Relaxed surfaces of Sr2Pt4P3 (I-4m2)

Miller indices refer to the conventional cell with roughly a = 4.2 Å, c = 19.4 Å. A slab's termination, or an adsorbate's site, needn't be the most stable one. Unless it was free, the lattice is the bulk crystal's, which may come from another functional.

A (107) slab (15 P, 20 Pt and 10 Sr atoms), relaxed in r2SCAN with the first 15 atoms held:
45
Lattice="4.202 0 0 -2.101 17.5681 0 0 0 26.066" pbc="T T F"
P 2.101 15.027 11.133
P 0 2.501 11.167
Pt 2.101 17.55 11.153
Sr 0 12.674 11.373
Pt 2.101 10.228 11.471
Pt 0 15.788 12.297
P 0 6.126 12.874
Pt 0 3.782 13.128
Sr 2.101 1.337 13.226
P 2.101 11.51 13.432
Pt 2.101 14.032 13.451
P 2.101 16.552 13.466
Sr 0 9.157 13.671
Pt 2.101 6.711 13.769
Pt 0 12.27 14.595
Pt 2.101 5.211 8.181
P 0 13.259 8.315
Sr 2.101 8.518 8.526
P 0 5.935 8.747
Pt 0 11.014 8.814
P 0 1.026 8.873
Pt 0 3.545 8.958
Sr 0 16.335 8.957
Pt 2.101 13.871 9.082
Pt 2.101 1.873 9.993
P 0 9.58 10.549
Pt 0 7.212 10.732
Sr 2.101 4.874 11.05
P 0 2.595 15.195
Pt 0 0.269 15.48
Sr 0 15.461 15.533
P 2.101 8.059 15.681
Pt 2.101 10.491 15.705
P 2.101 12.991 15.776
Sr 0 5.635 15.951
Pt 2.101 3.194 16.132
Pt 0 8.769 16.866
Pt 2.101 14.438 17.496
P 2.101 16.797 17.627
Pt 2.101 6.959 17.762
Sr 0 11.864 17.851
P 2.101 4.638 17.969
P 2.101 9.448 18.028
Sr 0 2.226 18.335
Pt 0 17.016 18.47
